Relaxed point defects in La2Se3 (Pnma)

Each is one defect in a periodic cell, named by the atoms that it adds and removes. Nearby atoms may have rearranged, and its site needn't be the most stable one. Unless it was free, the lattice is the bulk crystal's, which may come from another functional.

One Se vacancy (La24Se35, charge +2), loosely relaxed in r2SCAN+rVV10:
59
Lattice="0 0 11.3045 11.6322 0 0 0 12.796 0" pbc="T T T"
La 3.581 7.468 0.057
Se 10.181 3.181 0.644
Se 10.212 7.462 0.644
Se 10.181 11.747 0.648
Se 6.287 3.131 1.413
Se 6.363 7.461 1.424
Se 6.293 11.802 1.415
La 0.1 5.321 2.103
La 0.102 9.607 2.105
La 11.546 1.07 2.204
Se 3.157 5.277 2.22
Se 3.155 9.652 2.224
Se 8.946 1.07 3.43
Se 8.971 5.308 3.371
Se 8.971 9.637 3.369
La 5.899 5.31 3.514
La 5.902 9.618 3.511
La 6.041 1.067 3.623
Se 0.637 3.143 4.217
Se 0.569 7.46 4.217
Se 0.638 11.785 4.218
Se 4.34 3.089 4.942
Se 4.336 11.838 4.942
Se 4.382 7.465 4.961
La 9.451 3.226 5.627
La 9.413 7.469 5.554
La 9.448 11.704 5.629
La 2.226 5.345 5.732
La 2.225 9.577 5.732
La 2.191 1.07 5.936
Se 7.222 5.322 6.244
Se 7.217 9.606 6.242
Se 7.296 1.069 6.317
Se 11.102 5.32 7.09
Se 11.104 9.619 7.09
Se 11.087 1.067 7.191
La 5.739 3.208 7.697
La 5.713 7.465 7.685
La 5.743 11.727 7.697
Se 2.661 7.456 7.924
Se 2.686 3.23 8.015
Se 2.685 11.695 8.012
Se 8.496 3.233 8.998
Se 8.467 7.462 9.011
Se 8.493 11.701 9.006
La 11.493 7.469 9.193
La 11.533 3.201 9.263
La 11.531 11.729 9.263
Se 5.26 1.066 9.804
Se 5.304 5.372 9.823
Se 5.31 9.556 9.82
Se 1.384 5.365 10.665
Se 1.383 9.572 10.668
Se 1.609 1.065 11.039
La 7.999 1.069 11.158
La 3.641 3.347 11.164
La 8.046 5.339 11.233
La 8.045 9.58 11.233
La 3.645 11.576 11.161

One La vacancy (La23Se36, charge -3), relaxed in r2SCAN+rVV10:
59
Lattice="0 0 11.3045 11.6322 0 0 0 12.796 0" pbc="T T T"
La 3.573 7.464 0.019
Se 10.255 3.175 0.634
Se 10.203 7.468 0.642
Se 10.257 11.752 0.629
Se 6.365 3.202 1.426
Se 6.36 7.468 1.41
Se 6.363 11.731 1.424
Se 3.225 1.07 2.09
La 0.111 5.34 2.126
La 0.114 9.598 2.125
La 0.187 1.063 2.23
Se 3.175 5.347 2.202
Se 3.177 9.585 2.195
Se 8.952 1.073 3.368
Se 8.954 5.35 3.355
Se 8.957 9.588 3.356
La 5.803 1.064 3.588
La 5.911 5.345 3.55
La 5.912 9.586 3.551
Se 0.523 3.269 4.193
Se 0.523 11.659 4.198
Se 0.572 7.467 4.253
Se 4.419 3.276 4.988
Se 4.376 7.468 5.022
Se 4.419 11.657 4.991
La 9.422 3.174 5.571
La 9.404 7.462 5.568
La 9.424 11.755 5.568
La 2.223 5.23 5.775
La 2.224 9.704 5.776
Se 7.2 1.069 6.277
Se 7.249 5.35 6.282
Se 7.252 9.581 6.284
Se 11.004 1.067 7.091
Se 11.057 5.334 7.084
Se 11.057 9.597 7.083
La 5.661 3.198 7.707
La 5.712 7.467 7.739
La 5.661 11.743 7.71
Se 2.661 7.464 7.952
Se 2.735 3.351 8.099
Se 2.734 11.577 8.101
Se 8.487 7.47 9.039
Se 8.451 3.223 9.058
Se 8.449 11.71 9.055
La 11.542 3.168 9.158
La 11.514 7.461 9.214
La 11.539 11.757 9.159
Se 5.297 1.072 9.843
Se 5.32 5.365 9.868
Se 5.318 9.568 9.87
Se 1.374 1.069 10.664
Se 1.36 5.359 10.688
Se 1.36 9.571 10.684
La 8.06 1.066 11.267
La 3.575 3.219 11.264
La 8.06 5.326 11.266
La 8.059 9.611 11.265
La 3.575 11.723 11.262

One interstitial Se atom (La24Se37, charge -2), loosely relaxed in r2SCAN+rVV10:
61
Lattice="0 0 11.3045 11.6322 0 0 0 12.796 0" pbc="T T T"
La 3.785 3.2 0.054
La 3.585 7.494 0.117
La 3.592 11.7 0.125
Se 10.14 7.51 0.591
Se 10.14 11.684 0.591
Se 9.855 3.197 0.663
Se 1.209 3.203 0.893
Se 6.405 7.473 1.405
Se 6.411 11.719 1.411
Se 6.405 3.2 1.457
La 0.029 1.021 2.085
La 0.019 5.379 2.085
La 0.075 9.595 2.066
Se 3.226 0.911 2.324
Se 3.23 5.482 2.313
Se 3.133 9.592 2.33
Se 8.962 1.056 3.442
Se 8.96 5.35 3.442
Se 8.981 9.602 3.405
La 5.926 1.059 3.53
La 5.921 5.336 3.53
La 5.958 9.594 3.528
Se 0.525 7.47 4.199
Se 0.527 11.718 4.193
Se 0.513 3.199 4.301
Se 4.398 3.195 5.003
Se 4.45 7.48 4.985
Se 4.452 11.711 4.987
La 9.391 7.452 5.615
La 2.259 9.595 5.594
La 9.396 11.746 5.613
La 2.203 1.064 5.664
La 9.43 3.197 5.692
La 2.208 5.327 5.656
Se 7.193 1.057 6.291
Se 7.195 5.337 6.291
Se 7.218 9.595 6.268
Se 11.083 9.598 6.976
Se 11.095 1.075 7.146
Se 11.099 5.329 7.139
La 5.7 3.2 7.729
La 5.665 7.488 7.721
La 5.666 11.705 7.723
Se 2.634 7.525 7.774
Se 2.631 11.667 7.771
Se 2.673 3.197 7.941
Se 8.52 3.201 8.921
Se 8.448 11.71 8.95
Se 8.446 7.487 8.95
La 11.494 7.551 9.136
La 11.494 11.651 9.133
La 0.016 3.203 9.442
Se 5.265 1.023 9.824
Se 5.266 5.374 9.827
Se 5.241 9.597 9.853
Se 1.453 5.711 10.541
Se 1.456 0.684 10.552
Se 1.435 9.603 10.667
La 8.011 1.059 11.141
La 8.01 5.337 11.143
La 8.014 9.597 11.179

One interstitial Se atom (La24Se37, charge -1, atomic moments summing to 0.7 μB), relaxed in r2SCAN+rVV10:
61
Lattice="0 0 11.3045 11.6322 0 0 0 12.796 0" pbc="T T T"
La 3.58 7.483 0.072
La 3.586 11.711 0.079
Se 10.013 3.199 0.623
Se 10.151 7.518 0.589
Se 10.153 11.685 0.591
Se 1.413 3.209 1.291
Se 6.381 3.199 1.392
Se 6.394 7.464 1.387
Se 6.399 11.722 1.392
La 0.009 0.985 2.134
La 11.621 5.421 2.126
La 0.083 9.602 2.08
Se 3.211 0.828 2.311
Se 3.202 5.537 2.301
Se 3.134 9.589 2.29
Se 8.939 1.068 3.412
Se 8.933 5.342 3.41
Se 8.974 9.603 3.39
La 5.911 1.056 3.51
La 5.91 5.332 3.511
La 5.939 9.59 3.507
Se 0.524 7.484 4.229
Se 0.523 11.708 4.232
Se 0.494 3.2 4.365
Se 4.375 3.196 4.966
Se 4.423 7.472 4.98
Se 4.427 11.709 4.988
La 9.384 7.464 5.606
La 2.247 9.597 5.643
La 9.385 11.731 5.606
La 2.208 1.06 5.691
La 9.401 3.2 5.669
La 2.206 5.336 5.693
Se 7.193 1.049 6.266
Se 7.193 5.341 6.265
Se 7.21 9.592 6.251
Se 11.077 9.602 7.02
Se 11.087 1.076 7.127
Se 11.087 5.332 7.123
La 5.716 3.196 7.684
La 5.676 7.487 7.708
La 5.679 11.702 7.712
Se 2.642 7.506 7.83
Se 2.639 11.696 7.835
Se 2.694 3.194 7.951
Se 8.508 3.198 8.931
Se 8.458 7.477 8.949
Se 8.461 11.718 8.95
La 11.501 7.526 9.153
La 11.502 11.681 9.154
La 11.606 3.208 9.333
Se 5.292 1.018 9.8
Se 5.291 5.374 9.8
Se 5.244 9.594 9.837
Se 1.423 0.855 10.579
Se 1.422 5.562 10.563
Se 1.415 9.604 10.66
La 8.029 1.058 11.158
La 3.768 3.195 11.198
La 8.029 5.336 11.152
La 8.01 9.598 11.167

One interstitial La atom (La25Se36, charge +3), loosely relaxed in r2SCAN+rVV10:
61
Lattice="0 0 11.3045 11.6322 0 0 0 12.796 0" pbc="T T T"
La 3.628 3.216 0.127
La 8.058 5.409 0.086
La 8.061 9.512 0.093
La 3.631 11.709 0.127
La 3.596 7.464 0.154
Se 10.245 3.152 0.639
La 8.093 1.055 0.71
Se 10.277 7.456 0.703
Se 10.256 11.76 0.66
Se 6.346 7.46 1.522
Se 6.332 3.223 1.563
Se 6.334 11.694 1.573
La 0.197 1.069 2.146
La 0.144 5.323 2.15
La 0.151 9.59 2.153
Se 3.16 1.061 2.322
Se 3.159 5.299 2.339
Se 3.162 9.623 2.342
Se 8.979 5.357 3.365
Se 8.979 9.577 3.369
Se 8.978 1.063 3.507
La 5.777 1.063 3.631
La 5.895 5.353 3.622
La 5.899 9.557 3.631
Se 0.566 7.454 4.243
Se 0.568 3.175 4.28
Se 0.571 11.748 4.28
Se 4.366 3.203 5.077
Se 4.382 7.457 5.091
Se 4.366 11.719 5.079
La 9.457 3.354 5.523
La 9.458 11.572 5.53
La 9.434 7.469 5.607
La 2.222 1.066 5.778
La 2.225 5.363 5.756
La 2.224 9.552 5.759
Se 7.152 1.066 6.285
Se 7.226 5.383 6.288
Se 7.226 9.55 6.3
Se 11.134 5.369 7.087
Se 11.132 9.566 7.095
Se 11.006 1.066 7.202
La 5.611 3.364 7.779
La 5.715 7.465 7.841
La 5.615 11.572 7.784
Se 2.697 3.168 8.009
Se 2.676 7.454 8
Se 2.694 11.749 8.008
La 8.488 1.077 8.683
Se 8.595 3.801 8.945
Se 8.59 11.154 8.98
Se 8.462 7.467 9.148
La 0.04 3.308 9.275
La 11.522 7.463 9.251
La 0.033 11.623 9.283
Se 5.631 1.07 9.902
Se 5.284 5.338 9.979
Se 5.288 9.588 9.979
Se 1.487 1.066 10.694
Se 1.46 5.362 10.736
Se 1.462 9.567 10.736

Se in place of one La atom (La23Se37, charge +1), relaxed in r2SCAN+rVV10:
60
Lattice="0 0 11.3045 11.6322 0 0 0 12.796 0" pbc="T T T"
La 8.015 1.071 0.007
La 3.594 7.469 0.034
La 3.611 3.163 0.14
La 3.611 11.759 0.139
Se 10.261 7.463 0.572
Se 10.176 3.202 0.692
Se 10.172 11.729 0.702
Se 6.364 3.206 1.444
Se 6.353 7.465 1.352
Se 6.367 11.728 1.447
La 0.116 5.33 2.065
La 0.114 9.599 2.068
La 0.145 1.072 2.206
Se 3.207 1.064 2.217
Se 3.154 5.364 2.257
Se 3.151 9.569 2.26
Se 8.948 1.064 3.342
Se 8.968 5.409 3.319
Se 8.968 9.531 3.32
La 5.937 9.593 3.549
La 5.842 1.072 3.621
La 5.942 5.338 3.552
Se 0.554 3.234 4.195
Se 0.554 7.463 4.19
Se 0.549 11.695 4.203
Se 4.435 3.265 5.049
Se 4.416 7.467 4.986
Se 4.422 11.675 5.049
La 9.445 3.277 5.439
La 9.435 11.644 5.451
La 2.222 5.316 5.577
La 9.433 7.468 5.591
La 2.221 9.605 5.587
Se 7.357 1.065 6.284
Se 7.291 5.347 6.281
Se 7.278 9.577 6.276
Se 1.936 1.049 6.602
Se 11.134 1.055 7.116
Se 11.105 5.306 7.075
Se 11.106 9.624 7.076
La 5.793 3.174 7.707
La 5.713 7.463 7.717
La 5.792 11.749 7.704
Se 2.534 3.006 7.912
Se 2.667 7.453 7.858
Se 2.528 11.897 7.929
Se 8.486 3.158 9.019
Se 8.474 7.463 9.019
Se 8.479 11.776 9.03
La 11.552 7.464 9.137
La 11.422 3.236 9.324
La 11.413 11.68 9.328
Se 5.244 1.062 9.833
Se 5.209 5.275 9.795
Se 5.215 9.653 9.794
Se 1.46 5.286 10.583
Se 1.46 9.64 10.586
Se 1.335 1.062 10.696
La 8.028 5.334 11.223
La 8.026 9.589 11.224

Se in place of one La atom (La23Se37, charge +3), loosely relaxed in r2SCAN+rVV10:
60
Lattice="0 0 11.3045 11.6322 0 0 0 12.796 0" pbc="T T T"
La 3.54 7.456 0.046
La 3.561 11.633 0.035
La 7.939 5.46 0.109
La 7.944 9.442 0.118
La 7.782 1.066 0.184
Se 9.923 3.124 0.245
La 3.547 3.223 0.16
Se 9.913 11.802 0.248
Se 10.26 7.439 0.649
Se 6.248 3.234 1.535
Se 6.229 7.454 1.531
Se 6.203 11.737 1.544
Se 0.981 1.906 1.679
La 0.155 5.25 2.039
La 0.13 9.618 2.086
Se 3.147 5.374 2.313
Se 3.14 9.552 2.273
Se 3.035 0.897 2.355
Se 8.956 1.074 3.2
Se 8.955 5.311 3.268
Se 8.929 9.602 3.252
La 5.88 9.608 3.64
La 6.042 1.096 3.71
La 5.903 5.325 3.657
Se 0.529 7.44 4.136
Se 0.584 11.661 4.148
Se 0.594 3.194 4.152
Se 4.406 3.163 5.025
Se 4.39 11.776 5.025
Se 4.445 7.471 5.085
La 9.463 3.161 5.345
La 9.51 11.729 5.32
La 9.421 7.453 5.507
La 2.126 1.025 5.582
La 2.231 5.347 5.668
La 2.176 9.57 5.691
Se 7.343 5.203 6.397
Se 7.327 9.706 6.377
Se 7.392 1.068 6.491
Se 11.026 1.046 7.03
Se 11.057 5.312 6.987
Se 11.029 9.569 7.045
La 5.661 11.746 7.745
Se 2.705 3.146 7.841
La 5.635 3.173 7.763
La 5.748 7.452 7.799
Se 2.647 7.446 7.927
Se 2.709 11.78 7.919
La 0.084 3.211 8.983
La 0.041 11.68 9.016
Se 8.435 7.452 9.118
La 11.481 7.449 9.183
Se 8.716 3.269 9.439
Se 8.688 11.634 9.458
Se 5.231 1.055 9.877
Se 5.245 5.293 9.89
Se 5.273 9.603 9.873
Se 1.462 1.036 10.644
Se 1.4 5.294 10.621
Se 1.363 9.608 10.646

Se in place of one La atom (La23Se37, charge -1), loosely relaxed in r2SCAN+rVV10:
60
Lattice="0 0 11.3045 11.6322 0 0 0 12.796 0" pbc="T T T"
La 8.039 1.061 0.034
La 3.575 7.46 0.008
La 3.578 3.161 0.068
La 3.586 11.75 0.068
Se 10.247 7.455 0.578
Se 10.198 3.178 0.658
Se 10.201 11.736 0.659
Se 6.334 7.456 1.386
Se 6.345 3.203 1.466
Se 6.351 11.713 1.473
La 0.101 5.307 2.059
La 0.104 9.604 2.058
Se 3.203 1.054 2.187
Se 3.143 5.362 2.222
Se 3.142 9.552 2.226
La 0.15 1.063 2.252
Se 8.922 1.059 3.341
Se 8.942 5.387 3.326
Se 8.945 9.539 3.322
La 5.926 9.564 3.55
La 5.814 1.061 3.599
La 5.922 5.339 3.554
Se 0.527 3.271 4.174
Se 0.553 7.453 4.197
Se 0.525 11.643 4.174
Se 4.375 3.282 5.025
Se 4.377 7.459 4.996
Se 4.372 11.631 5.025
La 9.441 3.183 5.527
La 9.437 11.728 5.528
La 2.187 5.284 5.621
La 9.408 7.462 5.564
La 2.181 9.624 5.624
Se 7.256 1.061 6.269
Se 7.259 5.319 6.288
Se 7.254 9.594 6.283
Se 3.182 1.044 6.806
Se 11.009 1.06 7.092
Se 11.08 5.3 7.073
Se 11.081 9.62 7.074
La 5.7 3.128 7.736
La 5.711 7.458 7.723
La 5.707 11.79 7.733
Se 2.645 7.45 7.87
Se 2.672 3.099 8.116
Se 2.668 11.805 8.119
Se 8.47 7.456 9.02
Se 8.407 3.196 9.075
La 11.523 7.461 9.144
Se 8.406 11.725 9.079
La 11.388 3.13 9.209
La 11.383 11.784 9.207
Se 5.248 5.32 9.842
Se 5.255 9.597 9.835
Se 5.312 1.059 9.947
Se 1.407 5.268 10.56
Se 1.41 9.653 10.556
Se 1.315 1.057 10.73
La 8.027 5.323 11.25
La 8.025 9.59 11.248

Se in place of one La atom (La23Se37, charge -3), loosely relaxed in r2SCAN+rVV10:
60
Lattice="0 0 11.3045 11.6322 0 0 0 12.796 0" pbc="T T T"
La 3.586 3.205 0.017
Se 10.22 3.18 0.613
Se 10.198 7.449 0.591
Se 10.238 11.734 0.607
Se 6.359 3.22 1.43
Se 6.351 7.476 1.362
Se 6.358 11.721 1.428
Se 3.201 1.055 2.1
La 0.097 5.318 2.086
La 0.092 9.587 2.101
La 0.161 1.061 2.205
Se 3.148 5.387 2.204
Se 3.152 9.564 2.193
Se 8.926 1.051 3.328
Se 8.956 5.376 3.336
Se 8.938 9.552 3.338
La 5.945 5.378 3.53
La 5.915 9.585 3.539
La 5.783 1.075 3.582
Se 0.513 3.25 4.156
Se 0.545 7.456 4.208
Se 0.508 11.666 4.167
Se 4.431 3.344 4.907
Se 4.392 11.646 4.939
Se 4.373 7.477 4.984
La 9.412 3.181 5.528
La 9.408 11.737 5.538
La 2.22 5.272 5.599
La 9.385 7.468 5.575
La 2.207 9.658 5.677
Se 7.226 1.064 6.245
Se 7.247 5.335 6.279
Se 7.225 9.6 6.282
Se 11.07 5.304 7.045
Se 10.956 1.057 7.074
Se 11.055 9.589 7.055
Se 2.962 1.274 7.277
La 5.62 3.111 7.673
La 5.69 7.461 7.709
La 5.596 11.824 7.685
Se 2.636 7.406 7.878
Se 2.73 3.552 8.112
Se 2.715 11.331 8.091
Se 8.419 3.205 9.027
Se 8.477 7.458 8.988
Se 8.417 11.727 9.035
La 11.484 11.743 9.139
La 11.439 3.138 9.156
La 11.509 7.444 9.156
Se 5.3 5.347 9.845
Se 5.309 9.569 9.84
Se 5.32 1.072 9.957
Se 1.353 1.055 10.641
Se 1.357 5.316 10.636
Se 1.339 9.549 10.661
La 8.032 5.319 11.224
La 8.039 9.602 11.225
La 8.05 1.059 11.29
La 3.572 7.466 11.291
La 3.575 11.7 11.28

Se in place of one La atom (La23Se37, charge -2, atomic moments summing to 0.6 μB), loosely relaxed in r2SCAN+rVV10:
60
Lattice="0 0 11.3045 11.6322 0 0 0 12.796 0" pbc="T T T"
La 8.024 1.058 0.002
La 3.586 3.187 0.043
La 3.567 11.717 0.011
Se 10.203 3.173 0.64
Se 10.207 7.454 0.586
Se 10.219 11.738 0.625
Se 6.351 3.22 1.446
Se 6.336 7.482 1.364
Se 6.341 11.722 1.442
Se 3.195 1.057 2.131
La 0.098 5.329 2.051
La 0.088 9.592 2.077
La 0.163 1.052 2.216
Se 3.143 5.385 2.209
Se 3.146 9.564 2.199
Se 8.927 1.066 3.332
Se 8.966 5.369 3.327
Se 8.945 9.562 3.336
La 5.951 5.39 3.526
La 5.912 9.594 3.54
La 5.78 1.079 3.589
Se 0.516 3.273 4.148
Se 0.533 7.463 4.206
Se 0.504 11.644 4.171
Se 4.435 3.374 4.94
Se 4.384 7.484 4.99
Se 4.382 11.645 4.992
La 9.425 3.182 5.527
La 9.415 11.745 5.541
La 2.21 5.296 5.599
La 9.38 7.461 5.567
La 2.2 9.655 5.675
Se 7.226 1.07 6.245
Se 7.25 5.334 6.272
Se 7.232 9.607 6.277
Se 3.115 1.197 6.977
Se 11.075 5.305 7.047
Se 10.984 1.065 7.088
Se 11.054 9.592 7.063
La 5.673 3.138 7.683
La 5.707 7.465 7.714
La 5.646 11.806 7.704
Se 2.647 7.419 7.881
Se 2.696 3.326 8.078
Se 2.697 11.458 8.128
Se 8.475 7.465 9.007
Se 8.406 3.203 9.056
Se 8.413 11.731 9.055
La 11.4 3.142 9.18
La 11.517 7.437 9.159
La 11.452 11.752 9.167
Se 5.269 5.33 9.831
Se 5.28 9.582 9.838
Se 5.28 1.074 9.917
Se 1.356 1.065 10.647
Se 1.384 5.275 10.592
Se 1.357 9.567 10.636
La 8.025 5.328 11.234
La 8.028 9.605 11.236
La 3.565 7.459 11.295

La in place of one Se atom (La25Se35, charge +1, atomic moments summing to 0.9 μB), relaxed in r2SCAN+rVV10:
60
Lattice="0 0 11.3045 11.6322 0 0 0 12.796 0" pbc="T T T"
La 3.595 7.461 0.02
La 3.591 3.366 0.329
La 3.599 11.564 0.32
Se 10.201 3.203 0.624
Se 10.216 7.468 0.607
Se 10.201 11.727 0.622
Se 6.377 3.166 1.403
Se 6.368 7.463 1.421
Se 6.38 11.763 1.406
La 0.079 5.342 2.085
La 0.079 9.591 2.083
La 0.031 1.067 2.167
Se 3.153 9.523 2.345
Se 3.12 1.066 2.365
Se 3.149 5.416 2.353
Se 8.942 1.068 3.389
Se 8.98 5.316 3.359
Se 8.979 9.601 3.359
La 5.978 5.345 3.549
La 5.93 1.063 3.589
La 5.979 9.58 3.55
Se 0.553 3.22 4.193
Se 0.55 7.467 4.186
Se 0.547 11.711 4.195
Se 4.436 3.24 4.996
Se 4.454 7.465 5.024
Se 4.439 11.686 5
La 2.252 1.059 5.549
La 9.431 3.198 5.583
La 2.237 5.368 5.642
La 9.456 7.467 5.576
La 2.242 9.549 5.637
La 9.425 11.736 5.582
Se 7.228 1.069 6.332
Se 7.295 5.382 6.268
Se 7.299 9.553 6.273
Se 11.13 1.066 7.067
Se 11.101 5.315 7.074
Se 11.099 9.61 7.077
La 5.819 3.349 7.675
La 5.812 11.584 7.682
Se 2.639 3.265 7.824
La 5.707 7.467 7.778
Se 2.636 11.657 7.818
Se 2.66 7.465 7.898
Se 8.461 3.171 9.029
Se 8.488 7.47 9.011
Se 8.457 11.759 9.029
La 11.472 3.22 9.196
La 11.536 7.459 9.18
La 11.471 11.712 9.193
La 3.657 1.056 9.276
Se 5.246 5.335 9.878
Se 5.242 9.586 9.882
Se 1.414 5.318 10.672
Se 1.415 9.607 10.666
Se 1.31 1.069 10.769
La 8.036 5.35 11.225
La 8.033 9.578 11.225
La 8.091 1.066 11.275

La in place of one Se atom (La25Se35, charge +3, atomic moments summing to 0.8 μB), relaxed in r2SCAN+rVV10:
60
Lattice="0 0 11.3045 11.6322 0 0 0 12.796 0" pbc="T T T"
La 3.578 7.464 0.001
La 3.546 3.409 0.491
La 3.549 11.528 0.483
Se 10.21 3.188 0.618
Se 10.202 7.464 0.6
Se 10.208 11.739 0.615
Se 6.363 3.159 1.399
Se 6.348 7.462 1.389
Se 6.363 11.771 1.399
La 0.051 5.356 2.081
La 0.049 9.572 2.077
La 0.004 1.064 2.163
Se 3.102 1.067 2.404
Se 3.129 5.489 2.401
Se 3.131 9.449 2.393
Se 8.969 9.607 3.349
Se 8.937 1.071 3.39
Se 8.972 5.321 3.352
La 5.986 9.568 3.549
La 5.939 1.063 3.594
La 5.988 5.355 3.55
Se 0.559 3.229 4.176
Se 0.539 7.465 4.198
Se 0.554 11.696 4.178
Se 4.438 3.249 4.989
Se 4.441 11.675 4.991
Se 4.472 7.464 5.051
La 2.234 1.06 5.496
La 9.453 3.199 5.571
La 2.238 5.391 5.633
La 9.473 7.464 5.572
La 2.24 9.531 5.631
La 9.449 11.731 5.567
Se 7.219 1.065 6.331
Se 7.314 5.393 6.267
Se 7.318 9.535 6.267
Se 11.139 1.068 7.061
Se 11.115 5.316 7.079
Se 11.113 9.613 7.08
La 5.881 3.38 7.625
La 5.879 11.546 7.631
Se 2.655 3.258 7.81
La 5.71 7.466 7.799
Se 2.65 11.668 7.805
Se 2.673 7.464 7.919
Se 8.473 3.173 9.021
Se 8.476 7.47 9.014
Se 8.47 11.759 9.021
La 3.63 1.063 9.156
La 11.474 3.221 9.193
La 11.537 7.463 9.187
La 11.472 11.71 9.19
Se 5.216 5.253 9.88
Se 5.212 9.67 9.886
Se 1.419 5.307 10.678
Se 1.421 9.625 10.674
Se 1.384 1.065 10.761
La 8.027 5.344 11.215
La 8.024 9.583 11.217
La 8.087 1.066 11.26

La in place of one Se atom (La25Se35, charge +5), loosely relaxed in r2SCAN+rVV10:
60
Lattice="0 0 11.3045 11.6322 0 0 0 12.796 0" pbc="T T T"
Se 1.831 1.184 0.112
Se 10.116 3.117 0.641
Se 10.184 7.448 0.631
Se 10.141 11.698 0.602
Se 6.34 7.406 1.396
Se 6.304 11.773 1.41
Se 5.997 2.948 1.474
Se 3.152 5.241 2.143
La 0.005 5.316 2.062
La 0.104 9.569 2.101
La 11.364 0.928 2.196
Se 3.16 9.602 2.213
La 3.112 2.509 2.645
Se 8.97 5.228 3.346
Se 8.976 9.616 3.352
Se 8.955 1.087 3.539
La 5.997 5.312 3.508
La 5.897 9.56 3.47
La 6.185 0.896 3.71
Se 0.69 3.069 4.177
Se 0.581 7.398 4.189
Se 0.663 11.785 4.218
Se 4.366 7.384 4.903
Se 4.28 11.837 4.911
Se 4.445 3.036 5.069
La 9.426 7.459 5.529
La 9.457 11.649 5.647
La 9.443 3.214 5.69
La 2.222 9.537 5.702
La 2.199 5.385 5.813
La 2.153 0.919 6.121
Se 7.25 5.312 6.222
Se 7.21 9.6 6.188
Se 7.346 1.024 6.403
Se 11.102 5.29 7.092
Se 11.118 9.588 7.061
Se 11.066 1.05 7.251
La 5.732 7.488 7.613
La 5.867 3.195 7.714
La 5.728 11.675 7.676
Se 2.678 7.47 7.931
Se 2.654 3.225 7.953
Se 2.667 11.638 8.101
Se 8.526 3.239 8.978
Se 8.478 7.449 8.981
Se 8.475 11.651 8.976
La 11.476 7.472 9.177
La 11.481 11.64 9.236
La 11.499 3.218 9.276
Se 5.246 1.04 9.722
Se 5.41 5.456 9.751
Se 5.316 9.536 9.801
La 3.667 3.455 10.71
Se 1.358 5.386 10.653
Se 1.373 9.564 10.673
La 7.943 1.017 11.088
La 8.06 5.356 11.196
La 8.023 9.549 11.216
La 3.669 11.541 11.19
La 3.586 7.522 11.269

La in place of one Se atom (La25Se35, charge +2, atomic moments summing to 0.3 μB), relaxed in r2SCAN+rVV10:
60
Lattice="0 0 11.3045 11.6322 0 0 0 12.796 0" pbc="T T T"
La 3.583 7.466 0.007
La 3.556 11.532 0.449
La 3.555 3.41 0.451
Se 10.214 3.193 0.618
Se 10.202 7.467 0.602
Se 10.211 11.74 0.614
Se 6.363 3.159 1.395
Se 6.353 7.461 1.401
Se 6.361 11.775 1.393
La 0.061 5.355 2.088
La 0.06 9.578 2.083
La 0.018 1.068 2.172
Se 3.108 1.072 2.396
Se 3.135 5.469 2.394
Se 3.139 9.473 2.384
Se 8.972 9.602 3.349
Se 8.939 1.064 3.381
Se 8.974 5.314 3.352
La 5.988 9.571 3.549
La 5.939 1.063 3.595
La 5.987 5.352 3.553
Se 0.556 3.231 4.18
Se 0.543 7.468 4.194
Se 0.553 11.701 4.181
Se 4.44 3.245 4.995
Se 4.467 7.465 5.044
Se 4.443 11.676 4.993
La 2.239 1.059 5.514
La 9.448 3.194 5.574
La 2.236 5.38 5.638
La 9.467 7.463 5.574
La 2.239 9.536 5.635
La 9.445 11.732 5.57
Se 7.235 1.065 6.325
Se 7.307 5.383 6.269
Se 7.314 9.542 6.267
Se 11.134 1.065 7.067
Se 11.107 5.314 7.079
Se 11.105 9.608 7.08
La 5.859 3.363 7.636
La 5.859 11.554 7.634
Se 2.644 3.257 7.811
La 5.702 7.464 7.794
Se 2.643 11.676 7.801
Se 2.665 7.466 7.912
Se 8.466 3.168 9.024
Se 8.474 7.473 9.015
Se 8.462 11.759 9.023
La 3.642 1.064 9.179
La 11.471 3.22 9.192
La 11.534 7.461 9.185
La 11.469 11.709 9.187
Se 5.222 5.273 9.879
Se 5.216 9.655 9.882
Se 1.419 5.31 10.68
Se 1.42 9.619 10.674
Se 1.378 1.06 10.757
La 8.034 5.347 11.22
La 8.026 9.586 11.223
La 8.099 1.068 11.269

La in place of one Se atom (La25Se35, charge +4, atomic moments summing to 0.5 μB), relaxed in r2SCAN+rVV10:
60
Lattice="0 0 11.3045 11.6322 0 0 0 12.796 0" pbc="T T T"
La 8.227 1.066 0.078
La 3.471 11.48 0.537
Se 10.266 3.198 0.624
La 3.463 3.446 0.551
Se 10.187 7.466 0.6
Se 10.267 11.728 0.62
Se 6.313 3.102 1.314
Se 6.315 11.827 1.311
Se 6.336 7.463 1.361
La 0.044 5.378 2.092
La 0.046 9.554 2.09
La 0.049 1.062 2.171
Se 3.1 1.059 2.415
Se 3.11 5.543 2.415
Se 3.114 9.394 2.405
Se 8.954 5.303 3.322
Se 8.953 9.63 3.321
Se 8.939 1.072 3.375
La 5.977 5.365 3.524
La 5.98 9.558 3.523
La 5.928 1.061 3.584
Se 0.572 3.23 4.18
Se 0.544 7.468 4.226
Se 0.566 11.693 4.188
Se 4.421 3.265 4.948
Se 4.424 11.657 4.954
Se 4.471 7.465 5.062
La 2.25 1.06 5.539
La 9.459 3.192 5.548
La 9.482 7.465 5.55
La 9.452 11.737 5.548
La 2.23 5.383 5.659
La 2.235 9.538 5.662
Se 7.33 5.413 6.235
Se 7.331 9.513 6.238
Se 7.186 1.065 6.336
Se 11.131 1.069 7.053
Se 11.099 5.297 7.087
Se 11.097 9.634 7.091
La 5.873 3.443 7.552
La 5.87 11.483 7.558
La 5.704 7.463 7.809
Se 2.711 3.174 7.857
Se 2.666 7.463 7.933
Se 2.715 11.76 7.867
Se 8.462 7.469 9.011
Se 8.41 3.103 9.067
Se 8.408 11.83 9.063
La 11.484 3.202 9.183
La 11.515 7.463 9.187
La 11.484 11.732 9.18
La 3.833 1.078 9.28
Se 5.198 5.225 9.871
Se 5.199 9.693 9.876
Se 1.452 1.069 10.729
Se 1.398 5.312 10.67
Se 1.4 9.618 10.666
La 8.019 5.336 11.205
La 8.022 9.593 11.205
La 3.564 7.461 11.274
